Relaxed point defects in Si2N2O (Cmc21)

Each is one defect in a periodic cell, named by the atoms that it adds and removes. Nearby atoms may have rearranged, and its site needn't be the most stable one. Unless it was free, the lattice is the bulk crystal's, which may come from another functional.

One N vacancy (N31O16Si32, net moment 1 μB), relaxed in r2SCANh:
79
Lattice="8.8684 -5.4915 0 -17.7368 0 0 8.8684 0 -9.6954" pbc="T T T"
N -2.388 -3.459 -9.064
N 2.5 -3.361 -9.089
N 6.338 -3.432 -9.067
N 11.321 -3.381 -9.129
N -1.923 -0.694 -9.073
N 1.934 -0.614 -9.137
N 7 -0.696 -9.038
N -6.799 -0.59 -9.034
O 4.453 -1.512 -8.655
O 8.837 -4.31 -8.575
O -4.379 -1.688 -8.572
Si 10.412 -4.616 -8.36
Si 2.883 -1.834 -8.391
Si -1.479 -4.691 -8.258
Si 7.278 -4.667 -8.322
O 0.109 -4.354 -8.302
Si -2.806 -1.96 -8.317
Si -5.963 -1.916 -8.343
Si 5.992 -1.908 -8.329
Si 1.72 -4.606 -8.11
N 6.905 -4.828 -6.652
N 10.788 -4.762 -6.689
N -6.349 -2.073 -6.681
N 2.556 -1.948 -6.706
N -1.937 -4.855 -6.608
N -2.46 -2.097 -6.642
N 6.264 -2.088 -6.642
O 4.375 -3.984 -6.174
O -4.424 -3.916 -6.157
O 0.014 -1.138 -6.179
Si 2.814 -3.533 -6.075
O -8.975 -1.365 -6.065
Si -7.415 -0.931 -5.97
Si -5.987 -3.573 -5.917
Si -2.859 -3.595 -5.884
Si 5.941 -3.614 -5.902
Si -10.517 -0.89 -5.865
Si -1.555 -0.837 -5.9
Si 1.573 -0.773 -5.936
N 2.378 -3.403 -4.38
N -6.367 -3.41 -4.251
N -6.934 -0.675 -4.317
N 1.931 -0.643 -4.262
N 6.334 -3.465 -4.229
N -2.522 -3.437 -4.21
N -10.884 -0.707 -4.203
N -1.907 -0.7 -4.226
O -0.047 -4.399 -3.756
O 8.865 -4.313 -3.718
O 4.391 -1.673 -3.747
O -4.42 -1.565 -3.716
Si 1.539 -4.665 -3.565
Si -1.613 -4.693 -3.469
Si 7.302 -4.675 -3.475
Si 10.438 -4.638 -3.483
Si 5.955 -1.964 -3.459
Si -5.997 -1.893 -3.516
Si -2.855 -1.918 -3.463
Si 2.807 -1.927 -3.539
N 1.95 -4.783 -1.893
N -6.92 -4.78 -1.815
N -1.966 -4.819 -1.795
N 6.945 -4.83 -1.799
N -11.377 -2.088 -1.792
N -2.456 -2.063 -1.794
N -6.388 -2.033 -1.846
N 2.489 -2.044 -1.845
O -4.443 -3.85 -1.321
O -8.877 -1.123 -1.334
O 4.444 -3.904 -1.247
O 0.054 -1.125 -1.22
Si 2.863 -3.554 -1.094
Si -6.014 -3.53 -1.061
Si -10.448 -0.835 -1.056
Si -7.307 -0.785 -1.11
Si -2.875 -3.565 -1.049
Si 6.025 -3.601 -1.024
Si -1.526 -0.832 -1.025
Si 1.625 -0.776 -1.015
